Relaxed point defects in Al17O21N3 (P1)

Each is one defect in a periodic cell, named by the atoms that it adds and removes. Nearby atoms may have rearranged, and its site needn't be the most stable one. Unless it was free, the lattice is the bulk crystal's, which may come from another functional.

As in place of one O atom (Al34AsN6O41, charge -1), loosely relaxed in r2SCAN:
82
Lattice="2.8381 -3.8657 -8.3717 5.5998 -7.9232 0.0009 -5.7124 -7.9225 -0.0019" pbc="T T T"
Al -2.835 -11.814 -8.372
Al 2.805 -11.771 -8.37
O 2.88 -17.853 -8.323
O 2.872 -5.842 -8.256
O 2.944 -13.621 -8.202
O 5.637 -13.624 -8.204
O -0.076 -13.389 -8.067
Al 2.806 -16.677 -6.961
Al 1.384 -13.851 -7.028
Al 4.275 -13.838 -6.965
Al -0.034 -10.951 -7.007
Al 1.416 -5.94 -7.016
Al -1.419 -13.84 -6.945
O -1.613 -11.877 -6.888
O 1.555 -11.851 -6.911
O 4.117 -11.857 -6.871
O 7.162 -11.895 -6.94
Al 5.637 -10.899 -6.926
Al 2.887 -8.774 -6.913
O 1.453 -7.761 -6.889
O 4.242 -15.665 -6.827
O 4.308 -7.74 -6.791
O 1.453 -15.624 -6.618
Al 0.058 -7.921 -5.655
O 0.028 -5.92 -5.655
O 2.859 -5.814 -5.651
O -0.068 -13.813 -5.59
O 2.851 -13.711 -5.615
Al -0.004 -15.76 -5.542
Al 2.778 -11.853 -5.489
O -2.812 -9.897 -5.509
O 2.877 -9.9 -5.48
O -0.062 -9.844 -5.55
O 5.596 -9.792 -5.499
Al 2.814 -3.908 -5.52
Al 2.705 -14.86 -4.172
O -1.522 -11.76 -4.199
O 4.157 -11.758 -4.171
Al -1.444 -9.859 -4.162
Al 1.4 -9.851 -4.178
Al -4.267 -9.824 -4.171
O -1.368 -7.959 -4.205
N 1.287 -7.968 -4.197
O 4.285 -7.946 -4.165
Al 2.762 -6.935 -4.185
N 1.505 -3.813 -4.213
N 1.206 -15.872 -4.088
Al 0.004 -12.772 -4.071
N 1.497 -11.74 -4.142
Al 4.224 -9.842 -4.137
Al 0.057 -4.885 -4.128
O -2.874 -9.863 -2.907
O 0.003 -9.785 -2.912
O 2.846 -9.911 -2.807
O 5.581 -9.841 -2.848
Al -0.015 -7.861 -2.805
Al 2.663 -3.923 -2.756
Al -0.036 -15.79 -2.729
O 2.768 -13.786 -2.676
Al 2.759 -11.851 -2.696
O -0.01 -5.981 -2.696
O 2.768 -5.9 -2.699
O -0.038 -13.872 -2.622
O -1.446 -4.074 -1.506
O 1.265 -4.079 -1.504
O 1.491 -11.934 -1.407
Al 0.181 -10.779 -1.398
Al -2.756 -8.89 -1.352
O 1.312 -7.856 -1.367
N 4.385 -7.874 -1.377
N -1.279 -7.842 -1.394
Al -0.077 -3.004 -1.403
Al 1.387 -13.767 -1.266
Al 2.861 -8.816 -1.331
O -4.317 -7.871 -1.323
Al 4.162 -6.032 -1.297
Al -1.476 -5.941 -1.313
Al 1.415 -5.879 -1.307
As -1.711 -11.724 -0.935
O 2.721 -6.2 -0.055
O -2.842 -6.068 -0.054
O 0.017 -5.974 -0.002

As in place of one O atom (Al34AsN6O41, charge +1), loosely relaxed in r2SCAN:
82
Lattice="2.8381 -3.8657 -8.3717 5.5998 -7.9232 0.0009 -5.7124 -7.9225 -0.0019" pbc="T T T"
Al 2.8 -11.742 -8.353
O 2.853 -9.83 -8.359
O 2.886 -17.885 -8.316
O 2.872 -5.841 -8.256
O -0.039 -13.563 -8.153
O 2.909 -13.601 -8.165
O 5.604 -13.628 -8.199
O 1.34 -15.652 -7.138
Al -1.423 -13.859 -6.986
Al 1.366 -13.738 -6.961
Al -0.04 -10.877 -6.971
Al 1.402 -5.946 -7.017
Al 2.845 -16.731 -6.947
Al 4.261 -13.827 -6.939
O -1.557 -11.909 -6.889
O 4.099 -11.855 -6.862
O 7.174 -11.909 -6.945
O 1.514 -11.834 -6.906
Al 5.637 -10.923 -6.931
Al 2.853 -8.77 -6.9
O 1.424 -7.759 -6.866
O 4.205 -15.658 -6.787
O 4.286 -7.752 -6.826
Al -0.069 -15.794 -5.612
O -0.037 -13.844 -5.639
O 2.79 -13.735 -5.633
Al 0.053 -7.901 -5.613
O 0.007 -5.921 -5.64
O 2.878 -5.819 -5.642
Al 2.772 -11.831 -5.479
O -2.801 -9.917 -5.5
O 2.863 -9.894 -5.469
O -0.081 -9.829 -5.5
O 5.597 -9.79 -5.529
Al 2.821 -3.94 -5.508
N 1.235 -15.867 -4.245
Al 2.732 -14.845 -4.152
O 4.148 -11.761 -4.173
Al -4.273 -9.838 -4.2
Al 1.398 -9.849 -4.151
O -1.365 -7.961 -4.167
N 1.289 -7.962 -4.156
O 4.293 -7.936 -4.179
Al 2.763 -6.919 -4.162
N 1.492 -3.819 -4.219
Al 0.019 -12.791 -4.09
O -1.527 -11.776 -4.074
N 1.489 -11.744 -4.142
Al -1.438 -9.859 -4.118
Al 4.217 -9.843 -4.141
Al 0.043 -4.889 -4.121
O -2.874 -9.893 -2.861
O 5.608 -9.829 -2.88
Al -0.025 -15.794 -2.787
O 2.84 -9.919 -2.801
O -0.007 -9.81 -2.848
Al -0.01 -7.845 -2.774
O 2.765 -13.786 -2.669
Al 2.762 -11.853 -2.699
O 0.008 -5.963 -2.669
O 2.799 -5.847 -2.658
Al 2.576 -3.902 -2.736
O -0.051 -13.868 -2.627
O -1.438 -4.06 -1.51
O 1.295 -4.048 -1.452
O 1.481 -11.938 -1.408
Al -2.764 -8.844 -1.351
O -4.312 -7.863 -1.368
N 4.402 -7.914 -1.397
N -1.278 -7.826 -1.374
Al -0.076 -2.984 -1.411
Al 1.39 -13.769 -1.267
Al 0.289 -10.692 -1.308
Al 2.869 -8.829 -1.332
O 1.324 -7.851 -1.336
Al 4.158 -6.118 -1.289
Al -1.473 -5.92 -1.296
Al 1.407 -5.868 -1.278
As -1.605 -11.798 -0.849
Al -5.661 -7.975 -0.011
O 2.753 -6.16 -0.041
O -2.85 -6.046 -0.044

As in place of one O atom (Al34AsN6O41, charge +3), loosely relaxed in r2SCAN:
82
Lattice="2.8381 -3.8657 -8.3717 5.5998 -7.9232 0.0009 -5.7124 -7.9225 -0.0019" pbc="T T T"
O 2.857 -9.815 -8.36
O 0.097 -13.837 -8.304
Al 2.812 -11.731 -8.345
O 2.914 -5.866 -8.273
O 5.62 -13.632 -8.198
O 2.907 -13.597 -8.135
O 1.394 -15.647 -7.062
O -1.501 -11.943 -6.976
O 7.213 -11.902 -6.983
Al -0.018 -10.839 -6.962
Al 1.412 -5.965 -7.033
Al 4.272 -5.977 -6.969
Al 2.899 -16.742 -6.9
Al 4.294 -13.826 -6.944
O 1.495 -11.848 -6.917
O 4.108 -11.841 -6.868
Al 5.656 -10.925 -6.946
Al 2.868 -8.778 -6.892
O 1.446 -7.766 -6.856
O 4.329 -7.776 -6.85
O 4.227 -15.655 -6.774
Al 1.454 -13.703 -6.844
O -0.02 -13.842 -5.683
O 2.901 -5.826 -5.655
Al -0.066 -15.809 -5.583
O 2.828 -13.721 -5.598
Al 0.074 -7.892 -5.605
O 0.027 -5.925 -5.647
Al 2.798 -11.809 -5.463
O -2.774 -9.94 -5.495
O 2.867 -9.894 -5.465
O -0.076 -9.821 -5.488
O 5.611 -9.785 -5.545
Al 2.835 -3.95 -5.549
N 1.474 -3.83 -4.286
N 1.26 -15.88 -4.216
O 4.149 -11.757 -4.163
Al 7.021 -9.863 -4.223
O 4.307 -7.936 -4.189
Al 2.769 -6.934 -4.179
Al 2.747 -14.83 -4.125
Al 0.014 -12.782 -4.096
O -1.543 -11.797 -4.102
N 1.484 -11.745 -4.149
Al -1.417 -9.87 -4.118
Al 4.216 -9.856 -4.138
Al 1.401 -9.847 -4.136
O -1.377 -7.97 -4.138
N 1.289 -7.958 -4.137
Al 0.023 -4.897 -4.141
O 5.63 -9.839 -2.895
Al 2.563 -3.983 -2.872
Al -0.033 -15.809 -2.796
O -2.807 -10.012 -2.772
O 2.836 -9.925 -2.808
O -0.032 -9.807 -2.836
Al -0.013 -7.831 -2.767
Al 2.725 -11.833 -2.677
O 0.008 -5.944 -2.663
O 2.837 -5.824 -2.654
O -0.123 -13.836 -2.609
O 2.732 -13.767 -2.642
O -1.455 -4.043 -1.497
O 1.358 -4.034 -1.501
O 1.371 -11.911 -1.407
Al -2.777 -8.773 -1.421
N 4.398 -7.96 -1.417
O -4.326 -7.844 -1.351
N -1.287 -7.804 -1.353
Al -0.067 -2.997 -1.433
Al 1.362 -13.731 -1.273
Al 0.186 -10.667 -1.295
Al 2.849 -8.859 -1.337
O 1.324 -7.838 -1.329
Al 4.126 -6.192 -1.336
Al -1.49 -5.891 -1.276
Al 1.39 -5.87 -1.278
As -1.904 -11.562 -0.511
O 2.789 -6.142 -0.071
O -0.104 -13.865 -0.032
O -2.901 -6.016 -0.035
Al 0.033 -0.08 -0.033

As in place of one O atom (Al34AsN6O41, atomic moments summing to 0.6 μB), loosely relaxed in r2SCAN:
82
Lattice="2.8381 -3.8657 -8.3717 5.5998 -7.9232 0.0009 -5.7124 -7.9225 -0.0019" pbc="T T T"
Al 2.794 -11.756 -8.356
O 2.852 -9.835 -8.365
O 2.878 -17.862 -8.315
O 2.877 -5.845 -8.259
O 2.915 -13.614 -8.171
O 5.617 -13.624 -8.199
O -0.036 -13.562 -8.143
Al -1.411 -13.862 -6.975
Al 1.375 -13.806 -6.96
Al -0.037 -10.895 -6.981
Al 1.413 -5.944 -7.018
Al 2.811 -16.692 -6.944
Al 4.267 -13.832 -6.946
O -1.565 -11.905 -6.907
O 1.519 -11.851 -6.909
O 4.103 -11.853 -6.867
O 7.173 -11.9 -6.948
Al 5.638 -10.909 -6.928
Al 2.871 -8.771 -6.905
O 1.438 -7.76 -6.879
O 4.224 -15.66 -6.807
O 1.391 -15.639 -6.793
O 4.298 -7.753 -6.803
O 2.871 -5.816 -5.654
Al -0.012 -15.78 -5.586
O -0.054 -13.818 -5.615
O 2.823 -13.716 -5.612
Al 0.055 -7.906 -5.635
O 0.018 -5.918 -5.649
Al 2.772 -11.84 -5.48
O -2.804 -9.907 -5.507
O 2.866 -9.898 -5.474
O -0.071 -9.828 -5.522
O 5.597 -9.793 -5.511
Al 2.824 -3.924 -5.523
O -1.525 -11.764 -4.166
O 4.15 -11.758 -4.169
Al -4.27 -9.825 -4.187
Al 1.399 -9.845 -4.165
O -1.367 -7.953 -4.184
N 1.288 -7.961 -4.178
O 4.292 -7.942 -4.171
Al 2.766 -6.93 -4.183
N 1.493 -3.815 -4.228
N 1.219 -15.862 -4.147
Al 2.718 -14.848 -4.149
Al 0.009 -12.779 -4.084
N 1.49 -11.738 -4.138
Al -1.446 -9.855 -4.142
Al 4.223 -9.84 -4.142
Al 0.047 -4.886 -4.128
O -2.883 -9.866 -2.896
O 0 -9.787 -2.882
O 5.596 -9.839 -2.863
Al -0.03 -15.791 -2.759
O 2.842 -9.913 -2.803
Al -0.014 -7.848 -2.792
Al 2.61 -3.92 -2.771
O 2.764 -13.78 -2.663
Al 2.759 -11.848 -2.695
O -0.003 -5.968 -2.681
O 2.774 -5.889 -2.685
O -0.051 -13.864 -2.62
O -1.439 -4.063 -1.507
O 1.296 -4.062 -1.474
O 1.482 -11.924 -1.402
Al -2.766 -8.866 -1.355
N 4.399 -7.906 -1.385
N -1.283 -7.834 -1.382
Al -0.069 -2.996 -1.408
Al 1.384 -13.76 -1.259
Al 0.262 -10.692 -1.343
Al 2.866 -8.824 -1.33
O -4.312 -7.864 -1.335
O 1.314 -7.861 -1.347
Al 4.152 -6.101 -1.29
Al -1.474 -5.926 -1.301
Al 1.41 -5.876 -1.294
As -1.626 -11.765 -1.045
Al -5.662 -7.961 -0.004
O 2.737 -6.175 -0.05
O -2.846 -6.048 -0.046

As in place of one O atom (Al34AsN6O41, charge +2, atomic moments summing to 0.6 μB), loosely relaxed in r2SCAN:
82
Lattice="2.8381 -3.8657 -8.3717 5.5998 -7.9232 0.0009 -5.7124 -7.9225 -0.0019" pbc="T T T"
O 2.853 -9.819 -8.357
O 2.818 -17.815 -8.349
Al 2.803 -11.732 -8.345
O 2.89 -5.848 -8.265
O 0.016 -13.676 -8.206
O 5.608 -13.63 -8.197
O 2.908 -13.592 -8.147
O 1.371 -15.663 -7.124
O 7.188 -11.903 -6.961
Al -0.029 -10.852 -6.96
Al 1.408 -5.954 -7.025
Al 4.294 -5.953 -6.993
Al 2.878 -16.744 -6.905
Al 4.275 -13.824 -6.935
Al 1.395 -13.718 -6.915
O -1.532 -11.915 -6.927
O 1.503 -11.835 -6.906
O 4.099 -11.847 -6.86
Al 5.642 -10.921 -6.934
Al 2.859 -8.772 -6.892
O 1.432 -7.761 -6.857
O 4.215 -15.655 -6.776
O 4.303 -7.763 -6.833
O -0.028 -13.845 -5.652
O 2.891 -5.822 -5.652
O 2.798 -13.729 -5.62
Al 0.06 -7.893 -5.603
Al 5.637 -7.877 -5.59
O 0.014 -5.922 -5.64
Al 2.777 -11.821 -5.468
O -2.788 -9.931 -5.484
O 2.861 -9.892 -5.463
O -0.083 -9.823 -5.487
O 5.601 -9.786 -5.531
Al 2.825 -3.948 -5.531
N 1.478 -3.824 -4.255
N 1.243 -15.873 -4.228
O 4.144 -11.761 -4.165
Al -4.282 -9.85 -4.199
O 4.299 -7.938 -4.179
Al 2.765 -6.926 -4.176
Al 2.734 -14.834 -4.137
Al 0.014 -12.787 -4.09
O -1.542 -11.788 -4.071
N 1.482 -11.742 -4.139
Al -1.431 -9.861 -4.108
Al 4.215 -9.852 -4.136
Al 1.399 -9.845 -4.142
O -1.375 -7.962 -4.149
N 1.288 -7.958 -4.144
Al 0.03 -4.892 -4.129
O 5.617 -9.833 -2.881
Al -0.032 -15.798 -2.785
O -2.844 -9.958 -2.809
O 2.836 -9.921 -2.799
O -0.022 -9.805 -2.838
Al -0.015 -7.834 -2.769
Al 2.566 -3.959 -2.815
O 2.747 -13.774 -2.652
Al 2.745 -11.843 -2.684
O 0.007 -5.951 -2.662
O 2.812 -5.84 -2.66
O -0.096 -13.843 -2.607
O -1.441 -4.05 -1.501
O 1.341 -4.042 -1.469
O 1.428 -11.926 -1.4
Al -2.775 -8.81 -1.362
N 4.397 -7.93 -1.404
O -4.321 -7.847 -1.355
N -1.285 -7.814 -1.362
Al -0.062 -2.993 -1.417
Al 1.379 -13.754 -1.265
Al 0.267 -10.657 -1.3
Al 2.86 -8.84 -1.33
O 1.321 -7.845 -1.33
Al 4.131 -6.148 -1.317
Al -1.482 -5.905 -1.283
Al 1.395 -5.871 -1.274
As -1.695 -11.714 -0.695
O 2.763 -6.15 -0.051
O -2.873 -6.028 -0.035
Al 0.036 -0.052 -0.015
